Relaxed structures: Fd-3m ZrW2(111) on R-3c NdAlO3(0001)

2 cells of ZrW2(111) on 2 of NdAlO3(0001), with [10-1] along [2-1-10]; the film is strained by −1.2% and −1.2% in the plane and +0.8% along its normal. The learned potential PET-MAD placed the film on the substrate, for up to three pairs of terminations. DFT then relaxed up to 6 Å on each side of the interface, with the rest of the substrate held and the rest of the film rigid, and the same atoms of each slab alone.

The interface (18 Al, 18 Nd, 54 O, 24 W and 12 Zr atoms), relaxed in r2SCAN+rVV10:
126
Lattice="-2.6582 4.6041 0 -7.9746 -4.6041 0 0 0 46.08" pbc="T T F"
O -5.895 2.573 6.722
Nd -5.288 -2.924 6.972
O -6.547 -0.93 7.141
O -9.249 -0.276 7.279
Al -8.003 -1.294 8.165
Al -5.343 3.022 8.261
O -6.74 -2.518 9.124
Nd -10.592 -0.007 9.143
O -2.502 -0.029 9.061
O -4.085 2.156 9.127
O -9.279 -2.194 9.159
O -4.119 -2.167 9.186
Nd -5.346 -0.007 9.225
O -7.721 -0.009 9.395
Al -2.633 1.523 10.13
Al -5.342 -3.051 10.315
O -5.542 -1.478 11.321
O -3.906 0.613 11.309
O -1.275 0.879 11.346
O -2.803 3.069 11.314
Nd -8.02 -1.57 11.357
Nd -2.615 -1.505 11.398
O -9.236 0.646 11.39
O -6.545 1.017 11.418
Al -5.328 0.017 12.438
Al 0 0.001 12.431
O -7.724 -3.069 13.541
Nd -5.316 -3.069 13.541
O -9.429 -0.984 13.541
O -4.113 -0.984 13.541
O -6.771 -0.55 13.541
O -1.454 -0.55 13.541
O -5.066 1.535 13.541
Nd -2.658 1.535 13.541
Al -7.975 -1.535 14.614
Al -2.658 -1.535 14.614
O -6.52 -2.085 15.687
O -8.225 0 15.687
Nd -5.316 0 15.687
O -2.909 0 15.687
Nd 0 0 15.687
O -6.52 2.085 15.687
O -1.204 2.085 15.687
O -3.862 2.519 15.687
Al -5.316 -3.069 16.759
Al -2.658 1.535 16.759
O -6.771 -3.62 17.832
Nd -7.975 -1.535 17.832
O -5.066 -1.535 17.832
Nd -2.658 -1.535 17.832
O -6.771 0.55 17.832
O -1.454 0.55 17.832
O -4.113 0.984 17.832
O -2.407 3.069 17.832
Al -5.316 0 18.905
Al 0 0 18.905
O -8.225 -3.069 19.978
Nd -5.316 -3.069 19.978
O -6.52 -0.984 19.978
O -9.178 -0.55 19.978
O -3.862 -0.55 19.978
O -5.567 1.535 19.978
Nd -2.658 1.535 19.978
O -3.862 3.62 19.978
Al -7.973 -1.529 21.041
Al -5.309 3.057 21.063
Nd -7.951 -4.579 22.109
O -6.747 -2.469 22.12
O -9.422 -2.094 22.12
O -7.754 0.011 22.113
Nd -5.333 -0.034 22.138
O -4.111 2.028 22.12
O -4.09 -2.107 22.159
O -2.381 -0.021 22.165
Al -2.649 1.529 23.182
Al -5.327 -3.064 23.28
Nd -7.911 -1.447 24.199
O -9.274 0.559 24.165
O -6.515 0.863 24.238
O -2.979 3.091 24.206
O -5.512 -1.49 24.268
O -3.827 0.509 24.348
O -1.163 1.09 24.327
Nd -5.399 2.973 24.274
Al -10.593 -0.025 25.247
Al -5.369 -0.008 25.411
Nd -2.658 1.585 26.232
O -9.342 -0.943 26.313
O -1.343 -0.479 26.423
O -5.103 1.628 26.398
Zr -2.63 -1.453 27.902
Zr -8.031 -1.373 27.875
W -5.236 0.121 28.197
W -0.114 0.153 28.221
Zr -5.358 -2.92 28.913
Zr -2.645 1.634 29.188
W -7.961 -2.948 30.527
W -4.007 -0.663 30.534
W -9.298 -0.63 30.532
W -6.646 -0.635 30.497
W -5.342 1.645 30.541
W -1.321 -0.652 30.57
Zr -5.325 -2.948 32.189
Zr -2.659 1.653 32.254
W -7.976 -1.411 32.761
W -2.669 -1.423 32.771
Zr -7.975 -4.483 33.319
Zr -5.317 0.121 33.319
W -9.305 -2.183 34.988
W -6.646 -2.187 34.983
W -3.989 -2.183 34.988
W -7.98 0.121 34.985
W -2.664 0.121 34.985
W -3.988 2.417 34.983
Zr -7.97 -4.482 36.637
Zr -5.312 0.122 36.637
W -5.314 -2.945 37.187
W -2.656 1.659 37.187
Zr -7.97 -1.413 37.775
Zr -2.654 -1.413 37.775
W -6.663 -3.727 39.329
W -5.316 -1.41 39.323
W -6.637 0.878 39.324
W -4.005 0.878 39.329
W -1.32 0.878 39.324
W -2.658 3.194 39.323

The strained slab of Fd-3m ZrW2(111) alone (24 W and 12 Zr atoms), relaxed in r2SCAN+rVV10:
36
Lattice="-2.6582 4.6041 0 -7.9746 -4.6041 0 0 0 25.6" pbc="T T F"
Zr -7.959 -1.514 7.072
Zr -2.643 -1.514 7.072
W -7.959 -4.585 7.561
W -5.301 0.02 7.561
Zr -5.301 -3.049 8.126
Zr -2.642 1.555 8.126
W -7.954 -3.043 9.724
W -9.281 -0.746 9.724
W -6.626 -0.745 9.723
W -3.964 -0.746 9.724
W -1.31 -0.745 9.723
W -5.296 1.561 9.724
Zr -5.294 -3.046 11.376
Zr -2.636 1.559 11.376
W -7.956 -1.513 11.928
W -2.64 -1.513 11.928
Zr -7.95 -4.578 12.486
Zr -5.291 0.026 12.486
W -9.28 -2.278 14.156
W -6.621 -2.282 14.15
W -3.964 -2.278 14.156
W -7.955 0.026 14.152
W -2.638 0.026 14.152
W -3.963 2.322 14.15
Zr -7.945 -4.577 15.804
Zr -5.287 0.027 15.804
W -5.289 -3.04 16.354
W -2.631 1.564 16.354
Zr -7.945 -1.508 16.942
Zr -2.629 -1.508 16.942
W -6.638 -3.822 18.496
W -5.291 -1.505 18.49
W -6.611 0.783 18.491
W -3.979 0.783 18.496
W -1.295 0.783 18.491
W -2.632 3.099 18.49

The interface (18 Al, 18 Nd, 54 O, 24 W and 12 Zr atoms), relaxed in r2SCAN+rVV10:
126
Lattice="-2.6582 4.6041 0 -7.9746 -4.6041 0 0 0 48" pbc="T T F"
O -5.895 2.573 7.437
Nd -5.288 -2.924 7.688
O -6.547 -0.93 7.857
O -9.249 -0.276 7.994
Al -8.003 -1.294 8.88
Al -5.343 3.022 8.976
O -6.74 -2.518 9.839
O -2.502 -0.029 9.776
O -4.085 2.156 9.842
O -9.279 -2.194 9.874
O -4.119 -2.167 9.901
Nd -10.592 -0.007 9.858
Nd -5.346 -0.007 9.94
O -7.721 -0.009 10.11
Al -2.633 1.523 10.845
Al -5.342 -3.051 11.03
O -5.542 -1.478 12.037
O -3.906 0.613 12.024
O -2.803 3.069 12.029
Nd -8.02 -1.57 12.072
Nd -2.615 -1.505 12.113
O -9.236 0.646 12.105
O -1.275 0.879 12.061
O -6.545 1.017 12.133
Al 0 0.001 13.146
Al -5.328 0.017 13.153
O -7.724 -3.069 14.256
Nd -5.316 -3.069 14.256
O -9.429 -0.984 14.256
O -4.113 -0.984 14.256
O -6.771 -0.55 14.256
O -1.454 -0.55 14.256
O -5.066 1.535 14.256
Nd -2.658 1.535 14.256
Al -7.975 -1.535 15.329
Al -2.658 -1.535 15.329
O -6.52 -2.085 16.402
O -8.225 0 16.402
Nd -5.316 0 16.402
O -2.909 0 16.402
Nd 0 0 16.402
O -6.52 2.085 16.402
O -1.204 2.085 16.402
O -3.862 2.519 16.402
Al -5.316 -3.069 17.475
Al -2.658 1.535 17.475
O -6.771 -3.62 18.547
Nd -7.975 -1.535 18.547
O -5.066 -1.535 18.547
Nd -2.658 -1.535 18.547
O -6.771 0.55 18.547
O -1.454 0.55 18.547
O -4.113 0.984 18.547
O -2.407 3.069 18.547
Al -5.316 0 19.62
Al 0 0 19.62
O -8.225 -3.069 20.693
Nd -5.316 -3.069 20.693
O -6.52 -0.984 20.693
O -9.178 -0.55 20.693
O -3.862 -0.55 20.693
O -5.567 1.535 20.693
Nd -2.658 1.535 20.693
O -3.862 3.62 20.693
Al -7.981 -1.526 21.764
Al -5.307 3.055 21.779
Nd -7.93 -4.567 22.807
O -7.781 0.02 22.83
Nd -5.352 -0.043 22.845
O -4.13 1.992 22.831
O -1.458 2.507 22.808
O -6.75 -2.437 22.86
O -4.101 -2.099 22.877
O -2.357 -0.03 22.884
Al -2.637 1.528 23.886
Al -5.334 -3.054 24.006
O -2.992 3.086 24.841
O -9.276 0.578 24.904
O -6.531 0.83 24.944
Nd -7.902 -1.414 24.975
O -1.133 1.144 25.043
Nd -5.384 2.984 24.973
O -5.491 -1.501 25.058
O -3.797 0.472 25.083
Al -2.662 4.526 25.887
Al -5.36 0.025 26.114
O -9.414 -0.995 26.911
O -5.063 1.664 26.921
O -1.389 -0.486 26.982
Nd -2.651 1.568 26.992
W -9.185 -0.664 28.846
W -5.388 1.683 28.855
W -6.61 -0.665 29.048
W -1.37 -0.657 29.012
W -4.006 -0.689 29.171
W -7.915 -2.948 29.265
Zr -5.287 -2.988 30.643
Zr -2.676 1.662 30.584
W -7.954 -4.537 31.243
W -5.316 0.109 31.254
Zr -7.964 -1.442 31.801
Zr -2.644 -1.443 31.78
W -6.642 0.858 33.444
W -3.978 0.853 33.444
W -2.659 3.151 33.445
W -6.642 -3.752 33.461
W -5.311 -1.452 33.469
W -1.328 0.851 33.458
Zr -7.978 -1.455 35.118
Zr -2.661 -1.455 35.118
W -5.318 -2.99 35.681
W -2.66 1.614 35.681
Zr -7.976 -4.526 36.225
Zr -5.317 0.079 36.225
W -9.307 -2.224 37.896
W -6.64 -2.224 37.898
W -3.991 -2.224 37.896
W -7.974 0.083 37.898
W -2.657 0.083 37.898
W -3.982 2.38 37.898
Zr -7.969 -4.525 39.511
Zr -5.311 0.08 39.511
W -7.976 -1.455 40.012
W -2.659 -1.455 40.012
Zr -5.313 -2.987 40.504
Zr -2.655 1.618 40.504

The strained slab of Fd-3m ZrW2(111) alone (24 W and 12 Zr atoms), relaxed in r2SCAN+rVV10:
36
Lattice="-2.6582 4.6041 0 -7.9746 -4.6041 0 0 0 25.6" pbc="T T F"
W -7.933 -2.969 7.095
W -9.238 -0.711 7.095
W -6.621 -0.705 7.1
W -3.922 -0.711 7.095
W -1.304 -0.705 7.1
W -5.275 1.635 7.095
Zr -5.272 -2.996 8.581
Zr -2.614 1.608 8.581
W -7.934 -4.533 9.24
W -5.275 0.071 9.24
Zr -7.934 -1.463 9.762
Zr -2.617 -1.463 9.762
W -6.609 -3.768 11.441
W -5.283 -1.472 11.44
W -6.616 0.836 11.44
W -3.951 0.836 11.441
W -1.299 0.836 11.44
W -2.625 3.132 11.44
Zr -7.949 -1.472 13.108
Zr -2.632 -1.472 13.108
W -5.289 -3.006 13.671
W -2.631 1.598 13.671
Zr -7.946 -4.542 14.216
Zr -5.288 0.062 14.216
W -9.278 -2.24 15.887
W -6.611 -2.241 15.889
W -3.962 -2.24 15.887
W -7.944 0.067 15.888
W -2.628 0.067 15.888
W -3.953 2.363 15.889
Zr -7.94 -4.541 17.502
Zr -5.281 0.063 17.502
W -7.946 -1.471 18.003
W -2.63 -1.471 18.003
Zr -5.284 -3.003 18.495
Zr -2.626 1.601 18.495

The interface (18 Al, 18 Nd, 54 O, 24 W and 12 Zr atoms), relaxed in r2SCAN+rVV10:
126
Lattice="-2.6582 4.6041 0 -7.9746 -4.6041 0 0 0 48" pbc="T T F"
O -5.895 2.573 6.879
Nd -5.288 -2.924 7.13
O -6.547 -0.93 7.299
O -9.249 -0.276 7.436
Al -8.003 -1.294 8.322
Al -5.343 3.022 8.418
O -2.502 -0.029 9.218
O -6.74 -2.518 9.281
O -9.279 -2.194 9.316
O -4.119 -2.167 9.343
Nd -10.592 -0.007 9.3
O -4.085 2.156 9.284
Nd -5.346 -0.007 9.382
O -7.721 -0.009 9.552
Al -2.633 1.523 10.287
Al -5.342 -3.051 10.472
Nd -8.02 -1.57 11.514
O -5.542 -1.478 11.479
O -9.236 0.646 11.547
O -3.906 0.613 11.466
O -1.275 0.879 11.503
O -2.803 3.069 11.471
Nd -2.615 -1.505 11.555
O -6.545 1.017 11.575
Al -5.328 0.017 12.595
Al 0 0.001 12.588
O -7.724 -3.069 13.698
Nd -5.316 -3.069 13.698
O -9.429 -0.984 13.698
O -4.113 -0.984 13.698
O -6.771 -0.55 13.698
O -1.454 -0.55 13.698
O -5.066 1.535 13.698
Nd -2.658 1.535 13.698
Al -7.975 -1.535 14.771
Al -2.658 -1.535 14.771
O -6.52 -2.085 15.844
O -8.225 0 15.844
Nd -5.316 0 15.844
O -2.909 0 15.844
Nd 0 0 15.844
O -6.52 2.085 15.844
O -1.204 2.085 15.844
O -3.862 2.519 15.844
Al -5.316 -3.069 16.916
Al -2.658 1.535 16.916
O -6.771 -3.62 17.989
Nd -7.975 -1.535 17.989
O -5.066 -1.535 17.989
Nd -2.658 -1.535 17.989
O -6.771 0.55 17.989
O -1.454 0.55 17.989
O -4.113 0.984 17.989
O -2.407 3.069 17.989
Al -5.316 0 19.062
Al 0 0 19.062
O -8.225 -3.069 20.135
Nd -5.316 -3.069 20.135
O -6.52 -0.984 20.135
O -9.178 -0.55 20.135
O -3.862 -0.55 20.135
O -5.567 1.535 20.135
Nd -2.658 1.535 20.135
O -3.862 3.62 20.135
Al -7.958 -1.544 21.234
Al -5.293 3.059 21.209
O -6.697 -2.515 22.236
Nd -5.341 -0.023 22.221
O -4.087 2.027 22.218
O -9.378 -2.12 22.302
Nd -10.575 0.026 22.276
O -2.35 -0.034 22.303
O -4.069 -2.079 22.358
O -7.719 -0.008 22.351
Al -2.637 1.514 23.36
Al -5.344 -3.054 23.486
Nd -2.611 -1.48 24.335
O -3.892 0.529 24.321
O -2.963 3.076 24.262
O -5.685 -1.471 24.446
O -9.293 0.571 24.398
Nd -8.081 -1.555 24.509
O -1.213 0.965 24.508
O -6.518 1.079 24.561
Al -5.308 0.026 25.253
Al -2.621 4.393 25.426
O -9.391 -1.136 26.459
O -1.193 -0.482 26.696
O -4.639 0.068 26.806
Nd -2.574 1.3 27.083
Zr -10.368 -0.419 28.478
Zr -5.169 -0.417 28.73
W -6.472 -2.757 30.119
W -2.484 -0.402 30.113
W -3.778 1.89 30.126
W -1.168 1.863 30.055
W -7.794 -0.402 30.173
W -6.479 1.882 30.17
Zr -5.143 -0.42 31.824
Zr -2.474 4.188 31.761
W -7.805 -1.961 32.341
W -5.143 2.66 32.349
Zr -7.802 1.116 32.899
Zr -2.482 1.119 32.882
W -7.798 -3.488 34.558
W -9.128 -1.186 34.559
W -6.47 -1.184 34.559
W -3.812 -1.186 34.559
W -5.14 1.116 34.558
W -3.812 3.42 34.559
Zr -7.799 1.116 36.23
Zr -2.482 1.116 36.23
W -5.14 -0.418 36.77
W -2.481 4.186 36.77
Zr -7.798 -1.955 37.327
Zr -5.139 2.65 37.327
W -5.136 -1.945 38.999
W -9.134 0.344 38.995
W -6.457 0.344 38.997
W -3.817 0.344 38.995
W -1.14 0.344 38.997
W -2.478 2.659 38.999
Zr -7.792 -1.955 40.521
Zr -5.134 2.649 40.521
W -7.793 1.115 41
W -2.477 1.115 41

The strained slab of Fd-3m ZrW2(111) alone (24 W and 12 Zr atoms), relaxed in r2SCAN+rVV10:
36
Lattice="-2.6582 4.6041 0 -7.9746 -4.6041 0 0 0 25.6" pbc="T T F"
Zr -5.108 -0.372 6.627
Zr -2.45 4.232 6.627
W -6.424 -2.688 8.069
W -7.771 -0.354 8.068
W -2.455 -0.354 8.067
W -6.462 1.915 8.056
W -3.766 1.916 8.068
W -1.146 1.916 8.056
Zr -5.117 -0.378 9.726
Zr -2.459 4.227 9.726
W -7.779 -1.914 10.277
W -5.12 2.69 10.277
Zr -7.776 1.157 10.819
Zr -2.459 1.157 10.819
W -7.772 -3.446 12.491
W -9.102 -1.144 12.492
W -6.444 -1.143 12.491
W -3.786 -1.144 12.492
W -5.114 1.158 12.491
W -3.786 3.462 12.491
Zr -7.773 1.157 14.162
Zr -2.456 1.157 14.162
W -5.114 -0.376 14.703
W -2.455 4.228 14.703
Zr -7.772 -1.913 15.26
Zr -5.113 2.691 15.26
W -5.11 -1.903 16.932
W -9.108 0.386 16.927
W -6.431 0.386 16.93
W -3.791 0.386 16.927
W -1.114 0.386 16.93
W -2.452 2.701 16.932
Zr -7.766 -1.914 18.454
Zr -5.108 2.69 18.454
W -7.767 1.157 18.933
W -2.451 1.157 18.933
